Relaxed structures from a DFT study of an adlayer of SiH3 on Si-terminated C49-TiSi2(021) (axes a < c < b)

They can include metastable forms and reference structures, such as a clean host or a free molecule. Learned potentials proposed many of the starting structures, and made any amorphous part.

A slab (H36Si72Ti30), relaxed in rev-vdW-DF2 with the first 50 atoms held:
138
Lattice="11.7086 0 0 -1.6479 11.592 0 0 0 25" pbc="T T F"
Si 1.822 2.099 6
Si 10.859 4.418 6
Si 8.188 6.736 6
Si 5.517 9.055 6
Si 2.845 11.373 6
Si 8.806 2.053 6.371
Si 6.135 4.371 6.371
Si 3.464 6.689 6.371
Si 0.793 9.008 6.371
Si 9.83 11.326 6.371
Ti 7.108 0.096 7.026
Ti 4.437 2.414 7.026
Ti 1.766 4.732 7.026
Ti -0.906 7.051 7.026
Ti 8.132 9.369 7.026
Ti 11.299 2.226 7.299
Ti 8.627 4.544 7.299
Ti 5.956 6.863 7.299
Ti 3.285 9.181 7.299
Ti 0.614 11.499 7.299
Si 9.6 0.269 7.954
Si 6.929 2.587 7.954
Si 4.258 4.906 7.954
Si 1.586 7.224 7.954
Si -1.085 9.543 7.954
Si 4.876 0.222 8.325
Si 2.205 2.541 8.325
Si -0.466 4.859 8.325
Si 8.571 7.177 8.325
Si 5.9 9.496 8.325
Si 0.732 0.844 9.162
Si 9.77 3.162 9.162
Si 7.098 5.481 9.162
Si 4.427 7.799 9.162
Si 1.756 10.117 9.162
Si 7.717 0.797 9.533
Si 5.045 3.115 9.533
Si 2.374 5.434 9.533
Si -0.297 7.752 9.533
Si 8.74 10.07 9.533
Ti 3.347 1.158 10.188
Ti 0.676 3.477 10.188
Ti 9.713 5.795 10.188
Ti 7.042 8.114 10.188
Ti 4.371 10.432 10.188
Ti 10.209 0.97 10.46
Ti 7.538 3.289 10.46
Ti 4.866 5.607 10.46
Ti 2.195 7.926 10.46
Ti -0.476 10.244 10.46
Si 9.57 8.282 11.126
Si 6.876 10.624 11.119
Si 5.829 1.362 11.154
Si 3.163 3.67 11.174
Si 0.519 5.957 11.158
Si 7.489 5.912 11.426
Si 4.76 8.27 11.446
Si 1.104 1.249 11.474
Si 10.129 3.581 11.452
Si 2.129 10.516 11.473
Si 8.65 1.901 12.338
Si 6.005 4.276 12.348
Si 3.337 6.53 12.281
Si 9.702 11.154 12.323
Si 0.691 8.833 12.376
Si 7.697 8.823 12.779
Si 5.002 11.144 12.819
Si 3.904 1.847 12.874
Si 1.232 4.1 12.904
Si 10.338 6.435 12.854
Ti 5.942 6.866 13.101
Ti 11.192 2.14 13.217
Ti 8.544 4.475 13.194
Ti 0.574 11.382 13.266
Ti 3.227 9.15 13.407
Ti 6.485 2.163 13.634
Ti 1.214 6.674 13.622
Ti 10.201 9.025 13.595
Ti 7.555 11.38 13.602
Ti 3.816 4.421 13.706
Si 8.318 6.867 14.148
Si 5.767 9.256 14.149
Si 4.707 0.011 14.217
Si 1.854 2.112 14.292
Si 10.9 4.506 14.297
Si 3.927 6.973 14.613
Si 8.996 2.3 14.73
Si 10.052 11.543 14.728
Si 6.467 4.951 14.79
Si 0.862 9.09 14.843
H 6.265 1.997 15.496
H 3.491 4.104 15.484
H 1.061 6.471 15.473
H 10.086 8.924 15.523
H 7.466 11.412 15.536
Si 5.048 3.068 15.639
Si 2.331 5.466 15.608
H 3.957 1.961 15.948
Si 8.815 8.136 15.973
Si 3.413 9.059 16.018
H 7.747 9.149 16.003
Si 6.228 10.554 16.003
H 1.195 4.256 16.106
H 4.365 7.122 16.068
H 5.118 11.538 16.1
H 10.72 6.838 16.23
Si 10.536 5.374 16.441
Si 4.29 0.353 16.482
Si 1.539 2.782 16.486
H 4.714 9.127 16.803
H 9.135 5.143 16.89
H 2.909 10.376 16.857
H 2.891 0.318 17.009
H 2.65 5.723 17.042
Si 6.287 5.884 17.038
H 6.53 7.361 16.972
H 2.665 8.169 16.973
Si 8.63 2.443 17.085
H 5.226 3.44 17.076
Si 9.79 11.509 17.095
H 0.281 2.43 17.194
H 7.459 3.339 17.258
Si 0.577 8.839 17.28
H 9.034 7.7 17.375
H 6.634 10.172 17.383
H 5.252 0.856 17.512
H 10.527 1.024 17.475
H 2.632 2.985 17.491
H 9.081 10.264 17.513
H 8.219 1.115 17.635
H -0.256 5.008 17.567
H 4.925 5.691 17.627
H -0.857 9.116 17.574
H 0.796 7.427 17.714
H 0.965 0.055 17.924
H 9.735 2.976 17.941
H 7.27 5.335 18.017
H 1.326 9.734 18.213

A slab (H39Si73Ti30), relaxed in rev-vdW-DF2 with the first 50 atoms held:
142
Lattice="11.7086 0 0 -1.6479 11.592 0 0 0 25" pbc="T T F"
Si 1.822 2.099 6
Si 10.859 4.418 6
Si 8.188 6.736 6
Si 5.517 9.055 6
Si 2.845 11.373 6
Si 8.806 2.053 6.371
Si 6.135 4.371 6.371
Si 3.464 6.689 6.371
Si 0.793 9.008 6.371
Si 9.83 11.326 6.371
Ti 7.108 0.096 7.026
Ti 4.437 2.414 7.026
Ti 1.766 4.732 7.026
Ti -0.906 7.051 7.026
Ti 8.132 9.369 7.026
Ti 11.299 2.226 7.299
Ti 8.627 4.544 7.299
Ti 5.956 6.863 7.299
Ti 3.285 9.181 7.299
Ti 0.614 11.499 7.299
Si 9.6 0.269 7.954
Si 6.929 2.587 7.954
Si 4.258 4.906 7.954
Si 1.586 7.224 7.954
Si -1.085 9.543 7.954
Si 4.876 0.222 8.325
Si 2.205 2.541 8.325
Si -0.466 4.859 8.325
Si 8.571 7.177 8.325
Si 5.9 9.496 8.325
Si 0.732 0.844 9.162
Si 9.77 3.162 9.162
Si 7.098 5.481 9.162
Si 4.427 7.799 9.162
Si 1.756 10.117 9.162
Si 7.717 0.797 9.533
Si 5.045 3.115 9.533
Si 2.374 5.434 9.533
Si -0.297 7.752 9.533
Si 8.74 10.07 9.533
Ti 3.347 1.158 10.188
Ti 0.676 3.477 10.188
Ti 9.713 5.795 10.188
Ti 7.042 8.114 10.188
Ti 4.371 10.432 10.188
Ti 10.209 0.97 10.46
Ti 7.538 3.289 10.46
Ti 4.866 5.607 10.46
Ti 2.195 7.926 10.46
Ti -0.476 10.244 10.46
Si 5.845 1.339 11.141
Si 3.211 3.655 11.125
Si 0.509 5.983 11.097
Si 9.532 8.306 11.12
Si 6.877 10.625 11.106
Si 4.794 8.25 11.448
Si 1.087 1.237 11.486
Si 10.118 3.589 11.479
Si 7.5 5.876 11.46
Si 2.08 10.533 11.473
Si 8.653 1.903 12.336
Si 3.377 6.548 12.331
Si 9.693 11.153 12.326
Si 6.036 4.249 12.366
Si 0.637 8.858 12.365
Si 1.358 4.133 12.702
Si 3.98 1.866 12.776
Si 10.305 6.535 12.766
Si 7.627 8.822 12.774
Si 4.997 11.094 12.78
Ti 5.911 6.805 13.164
Ti 3.197 9.131 13.226
Ti 11.226 2.175 13.269
Ti 8.632 4.475 13.411
Ti 0.568 11.41 13.492
Ti 6.47 2.119 13.63
Ti 1.207 6.691 13.572
Ti 10.15 9.04 13.606
Ti 7.507 11.347 13.578
Ti 3.822 4.428 13.724
Si -0.518 4.685 13.972
Si 8.294 6.948 14.124
Si 1.967 2.336 14.159
Si 5.614 9.153 14.178
Si 3.131 11.552 14.196
Si 8.916 2.122 14.772
Si 6.391 4.85 14.824
Si 3.863 7.104 14.751
Si 9.855 11.553 14.809
H 3.058 0.546 14.884
Si 0.978 8.96 14.89
H 8.688 4.552 15.353
H 0.949 6.448 15.372
H 6.24 1.939 15.479
H 3.521 4.156 15.506
H 10.119 8.947 15.549
H 7.351 11.354 15.5
Si 2.19 5.385 15.553
Si 4.95 2.932 15.675
H 3.913 1.854 15.892
Si 10.118 4.962 15.904
H 1.095 4.244 15.956
Si 8.817 8.171 15.956
Si 6.218 10.391 15.984
Si 0.373 11.207 15.972
H 7.748 9.2 16.061
H 5.132 11.484 16.061
Si 1.509 2.667 16.424
H 10.277 6.362 16.391
Si 3.413 11.241 16.499
H 1.91 1.046 16.743
H 1.812 11.167 16.817
H 0.141 2.521 16.998
H 10.37 4.018 17.017
H 2.464 5.631 16.998
Si 8.449 2.232 17.139
H 5.164 3.349 17.093
H 7.439 3.336 17.139
Si 6.944 5.502 17.128
Si 4.146 7.311 17.112
H 3.695 9.891 17.056
H -0.265 10.49 17.129
H 6.737 6.984 17.169
Si 9.467 11.468 17.23
H 9.773 0.518 17.343
H 9.064 7.727 17.347
Si 0.648 8.432 17.29
H 8.416 5.395 17.414
H 5.214 8.312 17.391
H 6.464 10.131 17.428
H 5.347 0.701 17.526
H 2.492 3.145 17.451
H 0.936 6.985 17.537
H 7.676 1.056 17.634
H 4.534 6.001 17.704
H -0.779 8.568 17.689
H 9.246 10.062 17.688
H 2.954 7.781 17.855
H 9.438 2.592 18.199
H 0.248 0.545 18.267
H 6.264 4.884 18.301
H 1.426 9.269 18.256

A slab (H39Si73Ti30), relaxed in rev-vdW-DF2 with the first 50 atoms held:
142
Lattice="11.7086 0 0 -1.6479 11.592 0 0 0 25" pbc="T T F"
Si 1.822 2.099 6
Si 10.859 4.418 6
Si 8.188 6.736 6
Si 5.517 9.055 6
Si 2.845 11.373 6
Si 8.806 2.053 6.371
Si 6.135 4.371 6.371
Si 3.464 6.689 6.371
Si 0.793 9.008 6.371
Si 9.83 11.326 6.371
Ti 7.108 0.096 7.026
Ti 4.437 2.414 7.026
Ti 1.766 4.732 7.026
Ti -0.906 7.051 7.026
Ti 8.132 9.369 7.026
Ti 11.299 2.226 7.299
Ti 8.627 4.544 7.299
Ti 5.956 6.863 7.299
Ti 3.285 9.181 7.299
Ti 0.614 11.499 7.299
Si 9.6 0.269 7.954
Si 6.929 2.587 7.954
Si 4.258 4.906 7.954
Si 1.586 7.224 7.954
Si -1.085 9.543 7.954
Si 4.876 0.222 8.325
Si 2.205 2.541 8.325
Si -0.466 4.859 8.325
Si 8.571 7.177 8.325
Si 5.9 9.496 8.325
Si 0.732 0.844 9.162
Si 9.77 3.162 9.162
Si 7.098 5.481 9.162
Si 4.427 7.799 9.162
Si 1.756 10.117 9.162
Si 7.717 0.797 9.533
Si 5.045 3.115 9.533
Si 2.374 5.434 9.533
Si -0.297 7.752 9.533
Si 8.74 10.07 9.533
Ti 3.347 1.158 10.188
Ti 0.676 3.477 10.188
Ti 9.713 5.795 10.188
Ti 7.042 8.114 10.188
Ti 4.371 10.432 10.188
Ti 10.209 0.97 10.46
Ti 7.538 3.289 10.46
Ti 4.866 5.607 10.46
Ti 2.195 7.926 10.46
Ti -0.476 10.244 10.46
Si 5.847 1.339 11.13
Si 0.51 5.988 11.129
Si 9.547 8.292 11.137
Si 6.885 10.611 11.116
Si 3.168 3.671 11.152
Si 7.49 5.908 11.434
Si 4.791 8.251 11.445
Si 1.091 1.236 11.481
Si 10.144 3.577 11.456
Si 2.086 10.533 11.471
Si 8.667 1.899 12.33
Si 6.013 4.245 12.318
Si 3.371 6.559 12.337
Si 9.699 11.147 12.334
Si 0.644 8.861 12.364
Si 3.985 1.875 12.76
Si 1.233 4.184 12.816
Si 10.322 6.473 12.841
Si 7.648 8.794 12.805
Si 5.008 11.101 12.782
Ti 5.922 6.806 13.146
Ti 8.576 4.464 13.196
Ti 3.206 9.136 13.23
Ti 11.228 2.171 13.259
Ti 0.574 11.415 13.475
Ti 6.489 2.133 13.617
Ti 1.21 6.721 13.602
Ti 10.169 9.025 13.618
Ti 7.518 11.366 13.579
Ti 3.852 4.428 13.694
Si 1.986 2.339 14.129
Si 8.31 6.851 14.161
Si 5.624 9.159 14.17
Si 3.134 11.566 14.174
Si 10.967 4.592 14.255
Si 8.981 2.277 14.744
Si 6.453 4.769 14.721
Si 3.92 7.112 14.771
Si 9.856 11.57 14.807
H 2.996 0.594 14.879
Si 0.982 8.975 14.905
H 1.023 6.426 15.416
H 6.289 1.931 15.465
H 3.593 4.14 15.477
H 7.333 11.41 15.484
Si 2.292 5.395 15.554
H 10.117 8.931 15.562
Si 4.982 2.914 15.651
H 1.286 4.193 15.8
H 3.944 1.84 15.879
Si 0.383 11.188 15.948
Si 8.81 8.155 15.958
H 7.75 9.208 15.971
Si 6.233 10.414 15.966
H 5.129 11.493 16.044
Si 1.559 2.628 16.399
Si 10.851 5.194 16.508
H 10.423 6.622 16.492
Si 3.423 11.274 16.48
H 1.884 1.048 16.739
H 6.577 6.974 16.805
H 1.815 11.228 16.793
H 0.155 2.612 16.915
Si 6.916 5.519 16.947
H 2.536 5.61 17.009
H 3.683 9.92 17.03
Si 8.519 2.32 17.101
H 5.212 3.346 17.06
H -0.272 10.541 17.135
H 7.537 3.44 17.223
H 9.833 4.362 17.184
H 8.371 5.555 17.202
Si 4.195 7.405 17.154
Si 9.45 11.468 17.217
H 9.733 0.452 17.347
Si 0.691 8.532 17.335
H 2.513 3.141 17.438
H 0.322 5.154 17.418
H 8.982 7.795 17.384
H 6.494 10.161 17.407
H 5.362 0.727 17.513
H 7.712 1.128 17.499
H 5.266 8.393 17.465
H 1.083 7.13 17.628
H -0.746 8.609 17.725
H 9.291 10.057 17.68
H 2.976 7.959 17.779
H 4.485 6.127 17.857
H 0.223 0.592 18.229
H 9.551 2.533 18.156
H 6.233 4.974 18.154
H 1.437 9.441 18.26

A slab (H39Si73Ti30), relaxed in rev-vdW-DF2 with the first 50 atoms held:
142
Lattice="11.7086 0 0 -1.6479 11.592 0 0 0 25" pbc="T T F"
Si 1.822 2.099 6
Si 10.859 4.418 6
Si 8.188 6.736 6
Si 5.517 9.055 6
Si 2.845 11.373 6
Si 8.806 2.053 6.371
Si 6.135 4.371 6.371
Si 3.464 6.689 6.371
Si 0.793 9.008 6.371
Si 9.83 11.326 6.371
Ti 7.108 0.096 7.026
Ti 4.437 2.414 7.026
Ti 1.766 4.732 7.026
Ti -0.906 7.051 7.026
Ti 8.132 9.369 7.026
Ti 11.299 2.226 7.299
Ti 8.627 4.544 7.299
Ti 5.956 6.863 7.299
Ti 3.285 9.181 7.299
Ti 0.614 11.499 7.299
Si 9.6 0.269 7.954
Si 6.929 2.587 7.954
Si 4.258 4.906 7.954
Si 1.586 7.224 7.954
Si -1.085 9.543 7.954
Si 4.876 0.222 8.325
Si 2.205 2.541 8.325
Si -0.466 4.859 8.325
Si 8.571 7.177 8.325
Si 5.9 9.496 8.325
Si 0.732 0.844 9.162
Si 9.77 3.162 9.162
Si 7.098 5.481 9.162
Si 4.427 7.799 9.162
Si 1.756 10.117 9.162
Si 7.717 0.797 9.533
Si 5.045 3.115 9.533
Si 2.374 5.434 9.533
Si -0.297 7.752 9.533
Si 8.74 10.07 9.533
Ti 3.347 1.158 10.188
Ti 0.676 3.477 10.188
Ti 9.713 5.795 10.188
Ti 7.042 8.114 10.188
Ti 4.371 10.432 10.188
Ti 10.209 0.97 10.46
Ti 7.538 3.289 10.46
Ti 4.866 5.607 10.46
Ti 2.195 7.926 10.46
Ti -0.476 10.244 10.46
Si 5.827 1.361 11.126
Si 0.494 5.954 11.126
Si 9.56 8.297 11.106
Si 6.87 10.631 11.101
Si 3.184 3.669 11.154
Si 4.759 8.259 11.449
Si 1.102 1.277 11.489
Si 10.149 3.598 11.474
Si 7.472 5.872 11.454
Si 2.125 10.543 11.475
Si 3.338 6.497 12.225
Si 9.701 11.199 12.318
Si 8.696 1.934 12.352
Si 0.678 8.87 12.374
Si 6.101 4.316 12.547
Si 7.667 8.841 12.735
Si 3.909 1.856 12.846
Si 10.321 6.496 12.836
Si 5.001 11.132 12.776
Si 1.258 4.103 12.855
Ti 5.914 6.874 13.174
Ti 11.205 2.188 13.296
Ti 8.658 4.469 13.341
Ti 0.559 11.405 13.279
Ti 3.198 9.191 13.384
Ti 6.501 2.024 13.53
Ti 1.197 6.685 13.55
Ti 10.15 9.103 13.566
Ti 7.54 11.364 13.576
Ti 3.774 4.421 13.704
Si 8.305 6.957 14.122
Si 5.735 9.249 14.11
Si 4.731 0.039 14.197
Si 1.935 2.185 14.326
Si -0.608 4.718 14.345
Si 3.679 7.031 14.529
Si 10.011 11.563 14.746
Si 8.853 2.17 14.827
Si 0.861 9.105 14.895
H 0.694 7.457 15.116
H 6.361 2.277 15.372
H 3.178 4.356 15.436
H 6.583 4.46 15.373
Si 5.649 5.811 15.41
Si 2.044 5.517 15.53
H 9.99 9.181 15.468
H 7.635 11.199 15.483
Si 5.092 3.23 15.56
H 4.099 2.001 15.919
Si 8.162 4.707 15.874
Si 9.321 7.854 15.955
Si 3.407 9.104 16.04
Si 6.382 10.389 15.973
H 3.96 7.028 16.051
H 1.212 4.059 16.332
H 5.319 11.354 16.348
Si 4.374 0.449 16.445
H 10.451 6.994 16.402
Si 1.983 2.73 16.621
H 7.819 6.013 16.595
Si 10.94 4.56 16.692
H 4.734 9.008 16.769
H 2.975 10.416 16.854
H 2.982 0.393 17.005
H 5.3 3.453 17.028
H 7.749 3.8 16.998
H 2.308 5.873 16.955
H 2.618 8.23 16.985
H 10.984 3.145 17.125
H 9.519 4.962 17.097
H 8.519 8.311 17.115
H 6.933 9.653 17.134
Si 9.925 11.581 17.135
Si 8.502 1.817 17.266
H 3.142 3.315 17.361
Si 0.519 8.886 17.35
H 5.339 0.859 17.504
H 8.885 0.41 17.619
H 11.003 1.266 17.636
H 7.041 1.862 17.557
H 1.157 2.053 17.648
H 0.008 5.424 17.635
H 9.036 10.482 17.603
H 0.776 7.469 17.745
H -0.921 9.098 17.701
Si 5.488 6.123 17.769
H -0.451 11.414 17.776
H 6.102 7.451 18.081
H 1.292 9.796 18.245
H 9.191 2.661 18.288
H 4.092 6.106 18.307
H 6.274 5.064 18.472

A slab (H39Si73Ti30), relaxed in rev-vdW-DF2 with the first 50 atoms held:
142
Lattice="11.7086 0 0 -1.6479 11.592 0 0 0 25" pbc="T T F"
Si 1.822 2.099 6
Si 10.859 4.418 6
Si 8.188 6.736 6
Si 5.517 9.055 6
Si 2.845 11.373 6
Si 8.806 2.053 6.371
Si 6.135 4.371 6.371
Si 3.464 6.689 6.371
Si 0.793 9.008 6.371
Si 9.83 11.326 6.371
Ti 7.108 0.096 7.026
Ti 4.437 2.414 7.026
Ti 1.766 4.732 7.026
Ti -0.906 7.051 7.026
Ti 8.132 9.369 7.026
Ti 11.299 2.226 7.299
Ti 8.627 4.544 7.299
Ti 5.956 6.863 7.299
Ti 3.285 9.181 7.299
Ti 0.614 11.499 7.299
Si 9.6 0.269 7.954
Si 6.929 2.587 7.954
Si 4.258 4.906 7.954
Si 1.586 7.224 7.954
Si -1.085 9.543 7.954
Si 4.876 0.222 8.325
Si 2.205 2.541 8.325
Si -0.466 4.859 8.325
Si 8.571 7.177 8.325
Si 5.9 9.496 8.325
Si 0.732 0.844 9.162
Si 9.77 3.162 9.162
Si 7.098 5.481 9.162
Si 4.427 7.799 9.162
Si 1.756 10.117 9.162
Si 7.717 0.797 9.533
Si 5.045 3.115 9.533
Si 2.374 5.434 9.533
Si -0.297 7.752 9.533
Si 8.74 10.07 9.533
Ti 3.347 1.158 10.188
Ti 0.676 3.477 10.188
Ti 9.713 5.795 10.188
Ti 7.042 8.114 10.188
Ti 4.371 10.432 10.188
Ti 10.209 0.97 10.46
Ti 7.538 3.289 10.46
Ti 4.866 5.607 10.46
Ti 2.195 7.926 10.46
Ti -0.476 10.244 10.46
Si 5.843 1.342 11.128
Si 0.505 5.986 11.131
Si 9.547 8.29 11.146
Si 6.893 10.606 11.119
Si 3.16 3.659 11.155
Si 7.482 5.918 11.436
Si 4.797 8.253 11.444
Si 1.099 1.232 11.484
Si 10.146 3.581 11.451
Si 2.093 10.535 11.474
Si 8.667 1.895 12.315
Si 6.003 4.256 12.313
Si 3.362 6.552 12.31
Si 9.707 11.143 12.332
Si 0.651 8.865 12.366
Si 3.983 1.859 12.77
Si 1.219 4.175 12.825
Si 10.32 6.463 12.843
Si 7.659 8.789 12.831
Si 5.018 11.117 12.77
Ti 11.226 2.17 13.247
Ti 8.565 4.463 13.178
Ti 5.916 6.826 13.167
Ti 3.223 9.137 13.226
Ti 0.608 11.398 13.496
Ti 6.489 2.141 13.602
Ti 1.208 6.718 13.591
Ti 10.175 9.026 13.622
Ti 7.541 11.367 13.585
Ti 3.821 4.416 13.668
Si 1.973 2.318 14.137
Si 8.307 6.825 14.192
Si 5.644 9.228 14.192
Si 3.175 11.539 14.239
Si 10.92 4.564 14.284
Si 8.985 2.268 14.701
Si 6.471 4.787 14.708
Si 3.849 7.009 14.683
Si 9.892 11.581 14.806
H 3.105 0.516 14.896
Si 0.995 8.974 14.902
H 6.32 1.99 15.446
H 3.593 4.099 15.441
H 1.044 6.398 15.411
H 7.495 11.344 15.494
Si 4.953 2.908 15.57
Si 2.255 5.337 15.551
H 10.077 8.977 15.572
H 3.922 1.836 15.835
H 1.188 4.184 15.848
Si 8.825 8.125 15.987
Si 6.25 10.536 15.979
Si 0.393 11.187 15.974
H 6.932 0.125 16.105
H 7.684 9.08 16.063
H -0.881 6.893 16.241
Si 1.552 2.622 16.402
Si 10.657 5.428 16.452
Si 3.478 11.456 16.588
H 1.927 1.035 16.753
H 3.003 8.725 16.806
H 1.889 11.235 16.847
H 0.168 2.562 16.955
Si 8.688 2.554 17.032
H 5.182 3.324 16.994
H 7.82 3.772 16.985
H 9.297 5.229 17.019
Si 6.338 5.338 17.05
H 2.57 5.525 16.993
H 4.91 5.822 17.015
Si 4.006 7.624 16.995
H 7.183 6.557 17.244
H 5.341 8.263 17.19
H -0.25 10.513 17.154
Si 9.469 11.521 17.223
H 9.806 0.638 17.339
H 5.369 1.07 17.438
H 2.528 3.129 17.424
H 9.096 7.724 17.389
Si 0.813 8.538 17.354
H 6.537 10.21 17.4
H 3.961 10.302 17.389
H -0.062 5.031 17.502
H 1.316 7.16 17.626
H 7.846 1.509 17.695
H 9.186 10.118 17.652
H -0.621 8.532 17.785
H 9.839 2.903 17.92
H 0.279 0.548 18.267
H 6.378 4.574 18.333
H 3.606 6.966 18.274
H 1.509 9.472 18.295

A slab (H42Si74Ti30), relaxed in rev-vdW-DF2 with the first 50 atoms held:
146
Lattice="11.7086 0 0 -1.6479 11.592 0 0 0 25" pbc="T T F"
Si 1.822 2.099 6
Si 10.859 4.418 6
Si 8.188 6.736 6
Si 5.517 9.055 6
Si 2.845 11.373 6
Si 8.806 2.053 6.371
Si 6.135 4.371 6.371
Si 3.464 6.689 6.371
Si 0.793 9.008 6.371
Si 9.83 11.326 6.371
Ti 7.108 0.096 7.026
Ti 4.437 2.414 7.026
Ti 1.766 4.732 7.026
Ti -0.906 7.051 7.026
Ti 8.132 9.369 7.026
Ti 11.299 2.226 7.299
Ti 8.627 4.544 7.299
Ti 5.956 6.863 7.299
Ti 3.285 9.181 7.299
Ti 0.614 11.499 7.299
Si 9.6 0.269 7.954
Si 6.929 2.587 7.954
Si 4.258 4.906 7.954
Si 1.586 7.224 7.954
Si -1.085 9.543 7.954
Si 4.876 0.222 8.325
Si 2.205 2.541 8.325
Si -0.466 4.859 8.325
Si 8.571 7.177 8.325
Si 5.9 9.496 8.325
Si 0.732 0.844 9.162
Si 9.77 3.162 9.162
Si 7.098 5.481 9.162
Si 4.427 7.799 9.162
Si 1.756 10.117 9.162
Si 7.717 0.797 9.533
Si 5.045 3.115 9.533
Si 2.374 5.434 9.533
Si -0.297 7.752 9.533
Si 8.74 10.07 9.533
Ti 3.347 1.158 10.188
Ti 0.676 3.477 10.188
Ti 9.713 5.795 10.188
Ti 7.042 8.114 10.188
Ti 4.371 10.432 10.188
Ti 10.209 0.97 10.46
Ti 7.538 3.289 10.46
Ti 4.866 5.607 10.46
Ti 2.195 7.926 10.46
Ti -0.476 10.244 10.46
Si 5.827 1.363 11.105
Si 3.165 3.653 11.13
Si 0.51 5.967 11.12
Si 9.56 8.3 11.112
Si 6.89 10.633 11.102
Si 7.472 5.888 11.447
Si 1.102 1.253 11.502
Si 10.14 3.59 11.466
Si 4.798 8.253 11.452
Si 2.12 10.524 11.49
Si 3.357 6.53 12.264
Si 9.707 11.174 12.344
Si 8.669 1.951 12.374
Si 0.693 8.854 12.372
Si 6.061 4.35 12.511
Si 3.928 1.86 12.743
Si 5.012 11.185 12.717
Si 1.225 4.12 12.811
Si 10.351 6.495 12.77
Si 7.712 8.852 12.754
Ti 5.987 6.912 13.218
Ti 11.175 2.178 13.291
Ti 8.617 4.488 13.29
Ti 3.281 9.13 13.366
Ti 6.425 2.09 13.54
Ti 0.614 11.379 13.485
Ti 3.717 4.338 13.594
Ti 1.19 6.655 13.565
Ti 10.202 9.061 13.582
Ti 7.535 11.407 13.614
Si 8.425 6.958 14.135
Si 5.747 9.364 14.083
Si 4.821 0.01 14.206
Si 1.916 2.292 14.217
Si 11.033 4.703 14.247
Si 3.813 6.798 14.541
Si 9.993 11.57 14.782
H 3.136 0.53 14.855
Si 8.742 2.181 14.891
Si 0.974 8.894 14.893
H 6.337 2.321 15.39
H 3.486 4.147 15.381
H 1.03 6.409 15.402
Si 4.882 3.017 15.535
H 6.088 4.873 15.52
Si 7.792 4.68 15.634
Si 2.235 5.34 15.614
H 10.047 9.148 15.554
H 7.529 11.351 15.586
Si 5.985 6.472 15.779
H 3.997 1.855 15.867
Si 3.647 8.726 15.894
H 1.247 4.156 16.031
Si 9.601 7.703 15.973
Si 6.838 10.006 15.982
Si 0.637 11.063 16.01
H -0.835 6.944 16.148
H 7.875 8.955 16.082
H 6.994 0.249 16.252
H 7.559 6.136 16.378
Si 3.88 11.573 16.441
H 5.027 8.431 16.501
Si 1.799 2.499 16.558
Si 10.753 4.659 16.569
H 1.987 10.971 16.703
H 2.197 0.958 16.847
H 10.595 3.222 16.871
H 5.122 3.546 16.915
H 7.524 3.995 16.936
H 9.382 5.223 16.902
H 2.694 5.668 16.994
H 2.814 8.238 17.037
H -0.281 10.468 17.043
H 3.944 10.173 17.09
Si 11.229 0.12 17.177
H 10.295 1.279 17.19
H 8.974 7.808 17.32
Si 8.209 1.98 17.436
H 0.551 2.46 17.357
H 2.852 3.15 17.398
Si 0.702 8.511 17.435
H 6.308 10.189 17.352
H 8.836 10.465 17.546
H 5.09 0.842 17.578
H -0.038 5.291 17.57
H 6.776 2.295 17.725
H 1.12 7.107 17.737
H -0.717 8.614 17.916
H 8.368 0.6 17.995
Si 5.511 6.429 18.098
H 0.471 0.357 18.303
H 9.018 2.875 18.322
H 1.476 9.428 18.33
H 4.087 6.684 18.458
H 5.966 5.124 18.67
H 6.363 7.522 18.668
